Relaxed structures: amorphous SiO2/HfO2 with an oxide layer of 50% Ga and 50% Ge

Each slab has the added oxide between SiO2 below and HfO2 above. Learned potentials melted, quenched and relaxed it. DFT then relaxed only its middle, for up to 12 steps.

A slab (Ga4Ge4Hf24O110Si24), relaxed in r2SCAN:
166
Lattice="10.5 0 0 0 10.5 0 0 0 29" pbc="T T F"
O 7.656 1.917 5.531
O 2.867 2.865 5.495
O 5.545 3.432 5.462
O 0.218 3.483 5.457
O 0.972 0.906 5.594
O 0.403 8.743 5.651
O 8.999 10.304 5.65
O 10.279 6.094 5.768
O 8.203 4.44 5.867
Si 1.363 2.436 5.984
Si 7.058 3.302 6.079
Si 9.795 4.607 6.218
O 2.228 7.192 6.18
Si 0.024 10.211 6.172
Si 4.264 2.882 6.341
Si 7.805 0.562 6.396
Si 0.621 7.326 6.391
O 6.435 10.212 6.391
O 4.045 9.175 6.641
O 4.459 1.349 6.87
Si 3.308 7.849 7.189
Si 5.028 10.358 7.174
O 4.31 6.599 7.479
O 1.403 2.57 7.606
O 6.815 3.069 7.65
O 4.238 3.925 7.599
O 10.083 4.404 7.829
O 0.079 10.281 7.809
O 8.265 0.832 7.941
O 2.075 5.135 8.011
O 0.199 7.421 7.975
Si 3.682 5.298 8.232
Si 1.043 3.939 8.405
O 2.537 8.238 8.578
O 5.268 10.115 8.753
Si 9.358 0.05 8.862
Si 7.006 3.054 9.234
Si 1.13 7.923 9.267
O 8.605 9.267 9.537
O 8.561 3.068 9.774
O 3.938 5.611 9.803
O 6.162 1.848 9.871
O 1.218 3.547 9.98
O 9.93 0.87 10.108
O 6.659 4.392 10.165
O 0.772 9.193 10.21
Si 5.026 9.404 10.22
O 3.648 2.45 10.261
O 1.658 6.792 10.319
O 6.358 8.539 10.55
O 3.912 8.284 10.55
Si 3.256 6.804 10.674
Si 4.961 1.755 10.945
Si 8.122 4.154 10.924
Si 7.82 9.044 10.941
Si 2.192 2.665 10.955
O 8.976 5.523 10.972
Si 0.494 0.084 11.057
O 4.737 0.158 11.202
O 1.696 1.138 11.214
O 8.627 7.969 11.914
O 7.708 10.215 12.042
O 3.509 6.416 12.216
Si 9.233 6.486 12.242
O 5.232 2.506 12.35
O 2.389 3.415 12.397
O 8.074 3.444 12.379
O 0.302 6.578 12.517
O 10.446 10.192 12.502
Ga 3.978 3.424 13.228
O 8.432 5.995 13.567
Hf 8.854 9.758 13.598
Si 3.876 6.608 13.751
Ga 8.344 4.242 13.93
Ga 0.937 7.226 14.028
O 4.522 5.104 14.105
O 4.721 8.008 14.059
O 8.644 1.004 14.507
O 2.558 6.799 14.64
O 10.391 8.622 14.595
O 9.911 3.511 14.852
O 4.333 2.777 15.005
O 5.051 0.167 15.274
Ge 4.126 9.133 15.277
O 0.051 6.194 15.39
O 7.923 8.726 15.353
O 2.497 9.607 15.428
Ge 9.743 1.784 15.538
O 0.856 1.24 15.558
O 7.385 4.047 15.563
Ge 0.372 4.606 15.921
Si 4.67 1.546 16.029
Hf 5.299 4.483 15.977
O 5.883 6.299 16.019
O 1.854 3.924 16.35
Hf 9.667 7.967 16.356
Hf 6.656 7.949 16.834
Hf 1.734 0.143 16.938
O 8.253 6.524 16.878
O 4.546 8.472 16.863
Ge 8.012 4.836 17.041
O 3.43 1.377 17.113
O 5.687 2.29 17.065
O 9.14 1.863 17.172
O 0.058 9.602 17.291
O 9.755 4.488 17.375
O 4.095 4.821 17.53
O 0.434 7.062 17.908
O 8.371 8.663 17.941
Hf 2.651 3.329 18.12
O 6.749 4.543 18.185
O 6.037 9.961 18.254
O 1.199 1.8 18.396
O 2.256 9.249 18.625
O 6.008 7.26 18.677
Ga 7.823 10.186 18.686
Hf 4.342 8.804 18.93
Hf 9.8 1.915 19.035
Hf 5.515 1.595 19.116
Hf 0.315 8.693 19.138
O 7.489 1.438 19.168
O 1.689 4.6 19.155
Hf 10.448 5.445 19.233
Hf 5.161 5.53 19.165
O 4.304 3.332 19.552
O 4.203 0.198 19.748
O 9.383 3.721 19.738
O 3.824 6.986 19.745
O 9.529 10.438 19.658
O 9.575 7.144 19.867
O 0.152 1.849 21.368
O 5.401 1.848 21.366
O 0.153 5.35 21.369
O 5.403 5.35 21.369
O 0.153 8.848 21.368
O 5.403 8.848 21.369
O 2.874 1.847 21.563
O 8.125 1.846 21.562
O 2.874 5.345 21.564
O 8.125 5.346 21.564
O 2.875 8.844 21.564
O 8.124 8.846 21.564
Hf 3.988 0.096 21.851
Hf 9.238 0.096 21.851
Hf 3.988 3.595 21.852
Hf 9.24 3.595 21.852
Hf 3.989 7.096 21.853
Hf 9.239 7.097 21.852
Hf 1.402 1.844 22.952
Hf 6.652 1.844 22.952
Hf 1.402 5.344 22.954
Hf 6.653 5.344 22.953
Hf 1.403 8.843 22.953
Hf 6.652 8.844 22.952
O 0.107 0.098 23.325
O 5.356 0.099 23.325
O 0.106 3.598 23.326
O 5.357 3.598 23.324
O 0.106 7.1 23.328
O 5.356 7.098 23.327
O 2.548 0.094 23.374
O 7.798 0.094 23.375
O 2.548 3.594 23.378
O 7.798 3.594 23.376
O 2.547 7.092 23.377
O 7.797 7.094 23.376

A slab (Ga4Ge4Hf24O110Si24), relaxed in r2SCAN:
166
Lattice="10.5 0 0 0 10.5 0 0 0 29" pbc="T T F"
O 1.528 5.65 5.305
O 10.086 7.745 5.404
O 4.692 8.739 5.445
O 2.357 2.89 5.506
O 7.409 8.107 5.492
O 2.846 0.21 5.553
O 0.362 1.265 5.58
O 3.949 4.829 5.929
O 2.122 8.178 5.924
Si 0.961 7.053 5.986
O 8.904 10.155 5.973
Si 1.901 1.433 6.068
Si 2.369 4.428 6.059
Si 8.849 8.543 6.125
O 8.444 2.309 6.205
O 6.804 4.389 6.218
Si 3.306 9.261 6.152
Si 5.981 8.136 6.256
Si 9.491 1.085 6.425
Si 5.364 5.053 6.699
O 5.612 6.641 6.739
Si 8.04 3.655 7.029
O 9.398 4.539 7.28
O 1.598 4.3 7.515
O 0.579 6.617 7.503
O 6.166 9.104 7.563
O 1.927 1.31 7.701
O 8.875 8.168 7.699
O 3.611 9.394 7.751
O 9.86 1.13 8.012
Si 0.256 5.11 8.018
O 5.057 4.369 8.13
O 7.438 3.297 8.506
Si 4.966 9.235 8.642
Si 0.757 1.27 8.817
Si 6.076 3.751 9.258
Si 8.816 8.343 9.273
O 5.156 0.029 9.62
O 10.472 5.149 9.595
O 4.893 7.949 9.687
O 1.024 10.447 9.694
O 0.684 2.483 9.832
O 7.838 7.186 9.861
O 10.318 8.138 9.862
O 8.288 9.765 9.87
O 5.035 2.745 9.972
O 2.485 8.319 10.154
Si 1.067 9.003 10.373
O 6.71 4.547 10.524
Si 3.877 8.089 10.977
O 2.684 3.275 11.245
Si 10.412 5.341 11.21
Si 5.199 0.168 11.255
Si 1.165 2.756 11.352
Si 4.23 2.9 11.375
Si 7.839 6.964 11.477
Si 8.122 9.938 11.494
O 1.041 6.348 11.656
O 6.734 0.208 11.775
O 8.999 5.886 11.772
O 4.403 9.383 11.814
O 0.178 3.893 11.908
O 4.434 1.41 11.966
O 1.005 9.237 12.012
O 9.359 0.275 12.095
Si 6.322 4.767 12.092
O 8.127 8.428 12.105
O 6.485 6.389 12.172
O 3.59 7.048 12.173
O 1.16 1.442 12.278
O 4.853 4.105 12.27
Si 0.357 0.115 12.707
Ga 1.942 7.196 12.897
O 7.267 4.079 13.219
O 0.484 10.335 14.262
O 1.172 7.446 14.499
O 8.364 9.519 14.555
Ge 7.004 3.573 14.875
O 7.431 1.917 15.062
O 3.714 6.763 15.349
Hf 10.098 8.89 15.323
O 5.372 3.82 15.373
O 6.401 6.756 15.447
Hf 7.425 0.122 15.82
O 9.321 7.1 15.793
O 8.187 4.504 15.887
Ga 4.154 4.979 15.972
Ga 5.046 7.817 16.028
O 2.44 4.376 16.106
Ge 7.89 6.255 16.122
Ga 2.025 7.077 16.125
O 5.773 9.494 16.199
O 1.23 8.665 16.798
O 9.102 9.941 16.851
O 4.856 5.618 17.668
O 4.011 8.31 17.694
O 6.915 0.755 17.84
O 2.282 6.339 17.821
O 0.098 2.975 17.852
O 7.753 6.085 17.9
Hf 1.82 4.21 17.957
O 0.077 5.461 18.004
O 3.793 0.38 18.095
O 3.877 3.382 18.248
O 7.013 3.516 18.237
Hf 8.977 4.261 18.325
Hf 2.218 9.587 18.344
Hf 5.568 9.667 18.368
O 0.355 10.473 18.462
O 7.489 8.853 18.552
Ge 9.178 9.612 18.598
Ge 5.425 4.186 18.714
Hf 3.86 6.784 19.274
O 9.587 8.061 19.379
Hf 0.256 1.693 19.533
Hf 0.601 6.692 19.505
Hf 3.711 1.758 19.606
Hf 7.174 1.777 19.565
O 1.931 2.778 19.578
Hf 7.45 7.103 19.593
O 5.524 7.973 19.632
O 8.982 2.791 19.749
O 2.157 8.093 19.655
O 8.873 0.279 19.929
O 5.59 0.305 20.043
O 5.475 2.829 20.016
O 2.18 5.412 20
O 5.609 5.484 19.978
O 9.031 5.54 20.02
O 2.162 0.322 20.064
O 0.329 1.418 21.663
O 3.829 1.417 21.665
O 7.332 1.419 21.664
O 0.332 6.666 21.662
O 3.83 6.667 21.66
O 7.33 6.669 21.662
O 0.334 4.141 21.858
O 3.832 4.14 21.859
O 7.332 4.142 21.858
O 0.336 9.392 21.86
O 3.833 9.39 21.86
O 7.332 9.392 21.859
Hf 2.085 0.005 22.15
Hf 5.583 0.006 22.149
Hf 9.084 0.005 22.147
Hf 2.083 5.255 22.146
Hf 5.582 5.256 22.145
Hf 9.083 5.255 22.145
Hf 0.333 2.669 23.247
Hf 3.833 2.67 23.249
Hf 7.333 2.67 23.247
Hf 0.334 7.919 23.246
Hf 3.832 7.918 23.247
Hf 7.331 7.92 23.246
O 2.08 1.377 23.619
O 5.582 1.377 23.619
O 9.083 1.373 23.619
O 2.085 6.626 23.616
O 5.581 6.626 23.616
O 9.081 6.623 23.617
O 2.083 3.818 23.676
O 5.583 3.817 23.673
O 9.083 3.815 23.67
O 2.083 9.067 23.678
O 5.582 9.067 23.675
O 9.083 9.063 23.67

A slab (Ga4Ge4Hf24O110Si24), relaxed in r2SCAN:
166
Lattice="10.5 0 0 0 10.5 0 0 0 29" pbc="T T F"
O 2.196 9.582 5.244
O 3.457 1.497 5.383
O 4.907 9.695 5.402
O 2.229 6.995 5.529
O 3.56 4.339 5.626
O 10.252 8.343 5.759
Si 3.481 10.419 5.814
Si 1.383 8.343 5.963
O 7.583 8.795 6.014
Si 3.714 2.834 6.313
Si 2.72 5.62 6.293
O 10.402 2.577 6.524
Si 6.082 9.27 6.479
O 9.355 0.16 6.599
O 1.267 4.969 6.613
Si 9.071 9.065 6.67
O 5.261 2.635 6.833
O 6.335 0.138 7.294
Si 0.986 3.529 7.287
O 5.471 8.047 7.342
Si 9.438 1.567 7.38
O 2.467 2.821 7.41
O 7.912 2.169 7.532
O 3.667 6.087 7.539
O 3.37 10.364 7.454
Si 6.341 1.71 7.649
O 1.453 8.596 7.568
O 9.073 8.654 8.258
Si 4.519 7.212 8.351
Si 2.511 9.425 8.472
O 0.241 3.894 8.661
O 10.253 1.353 8.773
O 9.43 6.233 8.999
O 3.45 8.221 9.062
O 5.85 1.881 9.171
O 5.412 6.535 9.496
Si 9.079 7.711 9.548
O 1.613 10.206 9.568
Si 10.12 4.933 9.672
O 3.764 3.545 9.792
Si 0.396 0.655 10.104
O 7.58 7.833 10.12
Si 4.811 2.421 10.272
O 9.002 4.181 10.553
O 0.804 5.476 10.714
Si 6.36 6.965 10.722
O 4.014 1.089 10.822
O 10.175 7.87 10.755
O 9.634 10.462 10.872
Ga 2.971 4.565 11.048
O 1.095 1.606 11.239
O 6.947 5.648 11.405
O 3.449 6.198 11.428
O 5.695 3.055 11.464
Si 8.303 4.904 11.839
Si 0.188 6.676 11.755
O 7.626 1.342 11.893
O 5.626 7.855 11.889
O 3.148 9.208 11.867
Si 3.888 0.085 12.056
Si 8.648 0.124 12.155
O 2.54 3.487 12.403
O 9.374 5.974 12.422
O 7.756 9.296 12.44
Si 6.805 2.583 12.53
Si 1.709 2.162 12.646
O 5.324 10.3 12.749
O 7.88 3.748 12.839
O 1.236 7.124 12.849
Hf 3.196 7.448 12.863
Si 6.259 8.96 12.946
O 2.927 0.953 13.231
O 9.52 0.383 13.48
O 0.661 2.319 13.801
O 6.012 2.321 13.884
O 4.051 6.397 14.314
O 6.083 8.4 14.421
O 2.601 8.98 14.683
Ge 3.111 0.114 14.958
Ge 9.261 0.067 15.174
O 9.076 4.119 15.194
Ga 6.31 1.352 15.287
Ga 10.465 3.01 15.3
O 7.502 10.385 15.334
O 4.788 0.209 15.494
O 6.329 5.002 15.516
O 10.264 9.264 15.579
Ge 4.897 5.988 15.755
O 1.434 6.303 16.026
O 2.132 0.933 16.097
O 1.542 3.588 16.125
O 9.534 1.535 16.16
Ge 7.949 4.938 16.194
Hf 1.331 8.243 16.322
Hf 6.054 9.074 16.388
O 8.586 6.515 16.498
Si 2.108 5.015 16.694
O 3.744 4.98 16.664
O 5.256 7.346 16.807
O 6.666 1.903 16.954
O 2.856 8.624 17.447
O 7.572 8.93 17.729
Hf 1.937 1.994 17.78
O 7.882 4.036 17.762
O 0.145 8.267 18.036
O 5.228 10.069 18.078
Ga 5.365 1.445 18.223
Hf 8.577 1.998 18.18
O 0.051 2.782 18.174
O 3.851 2.495 18.277
O 1.806 4.874 18.3
Hf 8.777 7.308 18.297
O 1.52 0.485 18.861
O 9.21 0.341 19.013
O 7.063 6.492 19.009
Hf 3.807 8.258 19.145
O 3.899 6.314 19.285
O 6.848 1.282 19.353
O 9.52 5.729 19.364
Hf 3.731 4.41 19.538
Hf 0.25 4.218 19.594
Hf 7.407 4.756 19.646
Hf 0.329 9.594 19.564
Hf 7.176 9.791 19.576
O 5.607 3.805 19.931
O 8.932 3.216 20.046
O 2.062 3.319 20.146
O 2.053 8.507 20.107
O 5.611 8.615 20.123
O 8.925 8.559 20.076
O 0.3 4.541 21.745
O 3.799 4.54 21.747
O 7.302 4.542 21.746
O 0.3 9.789 21.727
O 3.797 9.788 21.727
O 7.299 9.789 21.729
O 0.302 2.018 21.936
O 3.804 2.015 21.936
O 7.303 2.018 21.937
O 0.3 7.263 21.928
O 3.801 7.263 21.93
O 7.301 7.263 21.929
Hf 2.053 3.132 22.232
Hf 5.552 3.132 22.233
Hf 9.052 3.134 22.232
Hf 2.051 8.38 22.212
Hf 5.552 8.38 22.212
Hf 9.052 8.379 22.212
Hf 0.302 0.543 23.315
Hf 3.802 0.541 23.315
Hf 7.303 0.543 23.316
Hf 0.301 5.799 23.325
Hf 3.801 5.8 23.326
Hf 7.301 5.8 23.326
O 2.049 4.508 23.701
O 5.551 4.508 23.7
O 9.05 4.508 23.701
O 2.05 6.949 23.745
O 5.551 6.95 23.747
O 9.051 6.949 23.747
O 2.052 9.755 23.68
O 5.55 9.754 23.679
O 9.054 9.752 23.68
O 2.053 1.693 23.751
O 5.554 1.692 23.754
O 9.052 1.692 23.754

A slab (Ga4Ge4Hf24O110Si24), relaxed in r2SCAN:
166
Lattice="10.5 0 0 0 10.5 0 0 0 29" pbc="T T F"
O 2.8 1.732 5.236
O 3.78 4.45 5.33
O 2.109 9.531 5.469
O 5.702 6.305 5.585
O 2.849 6.98 5.661
Si 3.501 2.99 6.019
Si 4.111 5.93 5.98
O 8.087 7.658 6.055
Si 2.239 0.499 6.167
Si 1.842 8.138 6.31
O 0.204 7.961 6.367
O 4.866 2.257 6.509
O 8.111 5.045 6.457
Si 7.133 6.383 6.457
O 0.777 1.049 6.594
O 9.102 10.183 6.572
Si 9.228 8.556 6.824
O 8.94 2.442 6.882
Si 9.775 1.052 7.181
O 2.535 3.349 7.283
O 3.264 0.193 7.448
Si 8.142 3.76 7.482
O 4.159 5.885 7.604
O 6.579 3.515 7.76
O 2.259 8.384 7.879
Si 5.511 2.351 7.983
O 6.653 6.576 7.999
O 4.837 8.443 8.013
Si 3.508 9.333 8.342
Si 5.133 6.892 8.447
O 8.918 8.432 8.415
O 6.283 1.079 8.629
O 9.939 0.973 8.801
Si 2.794 3.078 8.852
O 8.663 4.085 8.993
O 4.367 2.756 9.052
O 1.951 1.727 9.166
O 2.161 4.244 9.77
Si 0.591 1.317 9.931
Si 9.513 7.98 9.879
O 3.092 9.52 9.867
O 9.085 6.428 10.018
O 4.868 6.602 10.012
O 0.638 8.129 9.995
Si 6.1 0.552 10.178
O 6.324 9.487 10.17
Si 8.449 4.991 10.324
O 6.848 5.035 10.669
Si 1.721 9.133 10.668
O 0.91 0.039 10.876
O 4.682 0.797 10.983
O 0.419 2.599 10.97
O 8.887 8.792 11.122
O 7.205 1.354 11.162
Si 1.7 3.589 11.191
Si 5.725 6.037 11.272
O 2.978 2.696 11.613
O 9.232 4.425 11.647
Ga 7.164 8.733 11.567
O 2.382 8.474 11.968
O 6.362 7.231 12.119
Si 3.864 1.513 12.193
O 1.779 4.792 12.278
O 4.657 5.192 12.274
Ge 6.726 1.306 12.83
O 5.17 2.226 12.955
Si 3.146 5.234 13.045
O 6.642 9.994 13.077
O 3.024 0.711 13.279
Ge 9.024 4.855 13.336
O 7.296 4.839 13.468
Si 2.878 8.245 13.479
O 2.932 6.649 13.702
O 9.881 6.291 13.843
O 4.398 8.759 13.826
O 7.312 2.188 14.197
Hf 5.673 4.076 14.209
O 3.531 4.162 14.208
O 1.784 8.884 14.425
Si 5.785 9.318 14.407
O 10.208 0.832 14.69
O 9.72 3.839 14.672
Hf 1.62 0.315 14.763
O 6.79 8.18 14.961
O 5.593 0.078 15.374
O 5.498 5.68 15.41
O 1.626 2.376 15.639
Ga 10.247 5.771 15.559
Ga 6.447 1.605 15.848
Hf 10.024 2.278 15.902
O 5.158 2.949 15.855
Ge 6.83 6.692 15.885
O 8.234 5.616 16.034
O 1.476 5.062 16.076
Hf 3.019 3.689 16.197
O 1.708 10.376 16.617
O 8.069 1.647 16.7
O 10.216 6.61 17.249
O 6.942 7.125 17.593
O 3.429 5.247 17.661
O 9.767 9.412 17.838
O 10.426 1.57 17.937
O 2.922 2.664 18.042
O 10.186 4.253 18.046
O 6.61 9.802 17.992
Hf 1.38 5.659 18.128
O 3.834 0.068 18.152
O 6.641 4.554 18.212
Hf 8.502 5.676 18.184
Hf 8.507 0.289 18.268
Hf 1.919 0.548 18.405
Ga 4.994 5.439 18.6
Si 5.313 0.09 18.693
O 5.869 1.607 18.773
O 1.238 7.133 19.32
Hf 6.725 8.189 19.505
Hf 10.276 8.432 19.491
O 8.473 1.889 19.601
Hf 10.234 2.917 19.552
Hf 6.824 3.115 19.607
O 5.317 6.84 19.646
O 8.562 7.119 19.559
Ge 2.945 3.206 19.774
O 4.677 3.988 19.896
O 1.637 4.473 19.884
O 1.209 9.856 19.868
O 1.599 1.979 20.005
O 8.526 4.379 19.968
O 8.415 9.69 20.022
O 5.308 9.73 20.056
O 3.214 3.244 21.654
O 6.714 3.243 21.656
O 10.213 3.245 21.658
O 3.214 8.493 21.655
O 6.713 8.494 21.656
O 10.213 8.495 21.654
O 10.215 5.773 21.849
O 3.214 0.52 21.851
O 6.714 0.521 21.852
O 10.214 0.521 21.852
O 3.214 5.771 21.853
O 6.715 5.77 21.852
Hf 1.463 4.659 22.14
Hf 4.964 4.659 22.14
Hf 8.464 4.658 22.14
Hf 1.463 9.909 22.137
Hf 4.964 9.908 22.139
Hf 8.463 9.909 22.139
Hf 3.214 1.994 23.238
Hf 6.714 1.996 23.24
Hf 10.214 1.994 23.24
Hf 3.214 7.244 23.239
Hf 6.715 7.243 23.239
Hf 10.214 7.243 23.238
O 1.467 3.289 23.612
O 4.96 3.289 23.613
O 8.461 3.29 23.614
O 1.462 8.539 23.61
O 4.963 8.538 23.613
O 8.463 8.539 23.612
O 1.463 0.848 23.663
O 4.964 0.848 23.664
O 8.464 0.85 23.665
O 1.463 6.098 23.665
O 4.965 6.098 23.664
O 8.466 6.098 23.665

A slab (Ga4Ge4Hf24O110Si24), relaxed in r2SCAN:
166
Lattice="10.5 0 0 0 10.5 0 0 0 29" pbc="T T F"
O 2.996 5.014 5.092
O 5.246 6.572 5.433
O 5.366 3.873 5.493
Si 4.455 5.193 5.795
O 7.318 8.254 6.027
O 0.257 4.085 6.056
O 7.016 1.911 6.231
Si 1.819 4.564 6.159
O 10.146 8.079 6.381
Si 5.887 7.631 6.517
O 3.101 0.407 6.613
O 2.465 3.141 6.681
Si 5.922 2.995 6.753
O 1.563 6.036 6.823
O 4.772 8.794 6.77
Si 8.675 8.676 6.865
O 8.685 10.321 6.914
O 2.119 8.527 7.199
Si 8.118 1.306 7.265
Si 0.922 7.451 7.262
Si 3.418 9.474 7.346
Si 3.167 1.871 7.361
O 9.255 2.443 7.376
O 4.739 2.2 7.509
Si 10.026 3.853 7.51
O 4.248 5.209 7.453
O 6.521 4.073 7.844
O 9.201 5.213 7.91
O 6.17 6.789 7.891
O 8.483 7.932 8.291
Si 5.619 5.339 8.363
O 7.323 1.287 8.68
O 0.644 3.569 8.664
O 2.486 1.594 8.816
Si 9.276 6.598 8.809
O 0.328 7.123 8.755
O 3.622 9.763 8.949
O 9.657 1.008 9.688
Si 2.785 0.322 9.833
O 5.339 5.312 9.933
Si 8.095 1.193 10.059
O 8.626 6.253 10.234
Si 0.917 3.627 10.272
O 1.349 10.191 10.255
O 2.168 4.643 10.629
Si 0.283 0.76 10.816
O 7.914 2.575 10.871
O 7.631 10.409 10.915
O 1.087 2.164 10.997
O 10.158 4.222 11.1
O 3.481 0.622 11.267
O 5.488 2.054 11.544
Ge 5.584 5.592 11.626
Si 8.347 6.794 11.735
O 8.953 8.28 11.819
O 6.711 6.899 11.947
Si 6.819 2.801 12.022
Si 2.41 5.448 12.037
O 9.979 0.186 12.114
Si 8.581 9.811 12.087
O 2.101 7.064 12.194
O 6.556 4.346 12.33
Si 4.223 1.51 12.374
O 4.021 5.448 12.381
Si 10.181 4.586 12.685
O 9.161 5.852 12.786
O 3.428 2.719 13.12
O 1.259 4.85 13.057
O 7.329 2.188 13.409
O 7.765 9.985 13.446
O 4.006 8.709 13.465
O 9.682 3.396 13.665
Ge 2.609 7.724 13.741
O 4.734 0.786 13.814
Si 8.45 2.699 14.455
O 1.205 8.528 14.581
Ga 4.911 9.655 14.705
Ga 3.805 2.214 14.836
O 8.979 8.052 14.873
O 3.019 6.674 15.081
O 8.811 1.42 15.347
O 7.768 3.922 15.312
Hf 8.237 9.963 15.305
Si 10.412 8.162 15.544
O 2.375 1.378 15.57
O 6.36 9.685 15.913
O 5.043 2.904 16.058
Ge 6.275 4.222 16.091
O 5.628 5.802 16.22
O 3.912 9.642 16.298
O 10.074 9.592 16.362
Ga 2.369 7.488 16.543
O 0.495 6.964 16.563
Ge 2.53 0.209 16.828
O 1.812 9.11 17.496
O 6.602 4.058 17.865
O 3.618 7.379 17.903
O 1.199 0.973 17.981
O 6.345 0.969 18.023
O 1.385 4.064 17.962
Hf 5.365 9.716 18.035
O 3.737 0.944 18.059
O 6.269 7.922 18.078
O 9.191 0.953 18.226
O 9.344 4.528 18.157
Hf 5.21 6.125 18.19
O 4.066 4.386 18.295
O 9.284 7.905 18.314
Ga 10.213 6.212 18.353
Hf 10.34 9.765 18.427
Hf 5.148 2.609 18.463
Hf 0.005 2.74 18.467
O 1.324 6.367 19.297
Hf 2.497 4.472 19.541
Hf 7.731 0.931 19.64
Hf 7.866 4.403 19.614
Hf 7.731 7.881 19.631
Hf 2.456 0.917 19.735
O 6.623 6.04 19.669
Hf 2.604 7.961 19.652
O 6.648 9.686 19.724
O 6.582 2.68 19.911
O 1.313 9.642 19.917
O 3.941 9.587 19.855
O 1.308 2.613 20
O 3.859 2.552 20.078
O 9.146 2.72 20.07
O 9.105 6.129 20.124
O 3.814 6.224 20.117
O 9.1 9.696 20.112
O 7.974 0.918 21.744
O 7.975 4.395 21.745
O 2.737 7.906 21.749
O 7.988 7.906 21.74
O 2.723 0.918 21.754
O 2.724 4.396 21.753
O 5.252 0.908 21.949
O 5.253 4.402 21.949
O 0.015 7.905 21.941
O 5.263 7.906 21.937
O 0.004 0.908 21.95
O 0.004 4.402 21.951
Hf 4.136 2.655 22.24
Hf 9.388 2.654 22.233
Hf 4.148 6.154 22.231
Hf 9.4 6.153 22.227
Hf 4.147 9.656 22.233
Hf 9.4 9.655 22.225
Hf 1.478 0.906 23.341
Hf 6.731 0.907 23.332
Hf 1.479 4.401 23.34
Hf 6.731 4.401 23.333
Hf 1.486 7.903 23.334
Hf 6.737 7.904 23.325
O 2.774 2.657 23.722
O 8.024 2.656 23.713
O 2.782 6.154 23.704
O 8.032 6.153 23.695
O 2.782 9.657 23.705
O 8.033 9.658 23.694
O 0.33 2.654 23.763
O 5.583 2.656 23.762
O 0.341 6.158 23.758
O 5.592 6.159 23.753
O 0.34 9.651 23.756
O 5.593 9.653 23.755
